Relaxed surfaces of NdCd6 (I4/mmm)

Miller indices refer to the conventional cell with roughly a = 7.5 Å, c = 5.8 Å. A slab's termination, or an adsorbate's site, needn't be the most stable one. Unless it was free, the lattice is the bulk crystal's, which may come from another functional.

A (110) slab (18 Cd and 3 Nd atoms), relaxed in r2SCAN with the first 7 atoms held:
21
Lattice="5.6337 0 0 2.8169 5.3241 0 0 0 29.4171" pbc="T T F"
Nd 0 0 13.084
Cd 2.817 2.075 13.084
Cd 5.634 3.249 13.084
Cd 2.817 0 15.159
Cd 1.408 2.662 15.746
Cd 4.225 2.662 15.746
Cd 0 0 16.333
Cd 5.634 2.036 7.534
Cd 2.817 3.288 7.534
Nd 2.817 0 7.897
Cd 0 0 9.727
Cd 1.408 2.662 10.371
Cd 4.225 2.662 10.371
Cd 2.817 0 11.053
Nd 2.817 0 18.386
Cd 5.634 2.008 18.463
Cd 2.817 3.316 18.463
Cd 0 0 20.817
Cd 1.408 2.662 21.135
Cd 4.225 2.662 21.135
Cd 2.817 0 21.622

A (110) slab (36 Cd and 6 Nd atoms), relaxed in r2SCAN with the first 20 atoms held:
42
Lattice="6.0234 0 0 0.7541 9.9594 0 0 0 31.4923" pbc="T T F"
Cd 4.706 2.49 13.084
Cd 2.071 7.47 13.084
Cd 3.012 0 13.671
Cd 1.694 2.49 13.671
Cd 0.377 4.98 13.671
Cd 5.083 7.47 13.671
Cd 0 0 14.258
Cd 3.389 4.98 14.258
Cd 1.834 0.97 16.333
Nd 4.706 2.49 16.333
Cd 1.554 4.009 16.333
Cd 5.223 5.95 16.333
Nd 2.071 7.47 16.333
Cd 4.943 8.989 16.333
Cd 0 0 18.408
Cd 3.389 4.98 18.408
Cd 3.012 0 18.995
Cd 1.694 2.49 18.995
Cd 0.377 4.98 18.995
Cd 5.083 7.47 18.995
Cd 6.766 9.958 7.864
Cd 3.758 9.957 8.281
Cd 1.724 2.541 8.369
Cd 5.041 7.413 8.359
Cd 4.687 2.557 8.491
Cd 6.396 4.979 8.461
Cd 2.077 7.403 8.485
Nd 3.38 4.984 10.433
Cd 2.95 1.554 10.969
Cd 0.456 3.425 11.029
Cd 6.314 6.537 11.026
Cd 3.834 8.406 10.966
Nd 0.763 9.957 11.079
Cd 4.711 2.488 19.667
Cd 2.071 7.469 19.714
Nd 3.201 4.955 21.549
Nd 0.191 0.019 21.558
Cd 6.147 6.431 21.822
Cd 4.02 8.496 21.82
Cd 3.012 1.579 21.889
Cd 0.388 3.392 21.891
Cd 2.065 7.473 23.651

A (100) slab (24 Cd and 4 Nd atoms), relaxed in r2SCAN with the first 9 atoms held:
28
Lattice="5.6337 0 0 0 7.5294 0 0 0 29.1115" pbc="T T F"
Cd 0 2.297 12.992
Cd 0 5.232 12.992
Cd 2.817 1.467 13.822
Cd 2.817 6.062 13.822
Nd 0 0 15.289
Cd 1.408 3.765 15.289
Cd 4.225 3.765 15.289
Cd 2.817 1.467 16.757
Cd 2.817 6.062 16.757
Cd 1.383 3.765 7.719
Cd 4.251 3.765 7.719
Nd 0 0 7.988
Cd 2.817 1.442 8.92
Cd 2.817 6.087 8.92
Cd 0 2.313 10.079
Cd 0 5.217 10.079
Cd 1.423 0 11.443
Cd 4.211 0 11.443
Nd 2.817 3.765 11.437
Cd 0 2.319 17.678
Cd 0 5.21 17.678
Cd 1.413 0 19.027
Cd 4.221 0 19.027
Nd 2.817 3.765 19.192
Cd 0 2.299 20.747
Cd 0 5.23 20.747
Cd 2.817 1.473 21.461
Cd 2.817 6.057 21.461

A (301) slab (30 Cd and 5 Nd atoms), relaxed in r2SCAN:
35
Lattice="7.5294 0 0 3.7647 9.2513 0 0 0 25.8367" pbc="T T F"
Cd 1.441 3.171 8.031
Cd 6.088 3.171 8.031
Cd 7.529 7.684 8.02
Cd 5.156 6.101 8.234
Cd 9.903 6.101 8.234
Cd 3.765 1.246 8.323
Nd 7.529 0.027 8.464
Cd 3.765 3.814 9.915
Nd 7.529 5.234 10.419
Cd 6.071 8.378 10.536
Cd 8.988 8.378 10.536
Cd 1.465 2.008 10.769
Cd 6.064 2.008 10.769
Cd 3.765 6.448 11.043
Cd 3.765 8.976 12.391
Cd 2.297 4.262 12.657
Cd 5.232 4.262 12.657
Nd 3.765 1.041 12.918
Cd 6.062 7.071 13.18
Cd 8.997 7.071 13.18
Cd 7.529 2.357 13.445
Cd 7.529 4.885 14.793
Cd 1.465 0.074 15.068
Cd 6.064 0.074 15.068
Cd 2.306 2.956 15.3
Cd 5.224 2.956 15.3
Nd 3.765 6.1 15.418
Cd 7.529 7.52 15.921
Nd 7.529 2.055 17.372
Cd 3.765 0.836 17.513
Cd 6.138 5.232 17.603
Cd 8.921 5.232 17.603
Cd 3.765 3.65 17.816
Cd 5.206 8.163 17.805
Cd 9.853 8.163 17.805

A (310) slab (60 Cd and 10 Nd atoms), relaxed in r2SCAN:
70
Lattice="5.6337 0 0 0 23.8101 0 0 0 27.4251" pbc="T T F"
Cd 2.817 6.006 8.172
Cd 0 17.867 8.183
Nd 0 23.741 8.299
Cd 0 9.931 8.637
Cd 2.817 21.951 8.614
Cd 0 20.613 8.744
Cd 2.817 8.819 8.827
Cd 1.377 3.524 8.985
Cd 4.257 3.524 8.985
Cd 1.43 15.489 9
Cd 4.204 15.489 9
Cd 2.817 0.989 9.451
Cd 0 12.874 9.458
Nd 0 6.943 9.836
Nd 2.817 18.848 9.921
Cd 2.817 13.251 10.353
Cd 0 1.549 10.9
Cd 2.817 5.318 11.101
Cd 1.419 10.762 11.223
Cd 4.215 10.762 11.223
Cd 0 17.236 11.154
Cd 1.403 22.682 11.34
Cd 4.231 22.682 11.34
Cd 2.817 8.113 11.699
Cd 2.817 16.005 11.722
Cd 0 4.26 11.757
Cd 0 20.045 11.771
Nd 0 14.296 12.552
Nd 2.817 2.426 12.664
Cd 0 8.538 12.787
Cd 2.817 20.476 12.861
Cd 2.817 12.531 13.351
Cd 0 0.564 13.593
Cd 1.43 5.953 13.713
Cd 4.204 5.953 13.713
Cd 1.404 17.858 13.713
Cd 4.229 17.858 13.713
Cd 0 11.341 13.832
Cd 2.817 23.184 14.074
Cd 0 3.367 14.638
Cd 2.817 15.239 14.564
Nd 2.817 9.479 14.761
Nd 0 21.419 14.873
Cd 2.817 3.792 15.726
Cd 0 7.645 15.668
Cd 0 15.67 15.655
Cd 2.817 19.71 15.703
Cd 1.403 13.033 16.086
Cd 4.231 13.033 16.086
Cd 1.419 1.143 16.202
Cd 4.215 1.143 16.202
Cd 2.817 6.587 16.324
Cd 0 18.479 16.271
Cd 0 10.356 16.525
Cd 2.817 22.465 17.072
Nd 2.817 16.867 17.504
Nd 0 4.962 17.589
Cd 2.817 10.916 17.974
Cd 0 22.841 17.967
Cd 1.377 8.381 18.44
Cd 4.257 8.381 18.44
Cd 1.43 20.226 18.425
Cd 4.204 20.226 18.425
Cd 2.817 3.086 18.598
Cd 0 15.103 18.681
Cd 0 1.974 18.788
Cd 2.817 13.765 18.812
Nd 0 11.974 19.126
Cd 0 17.848 19.242
Cd 2.817 5.899 19.253
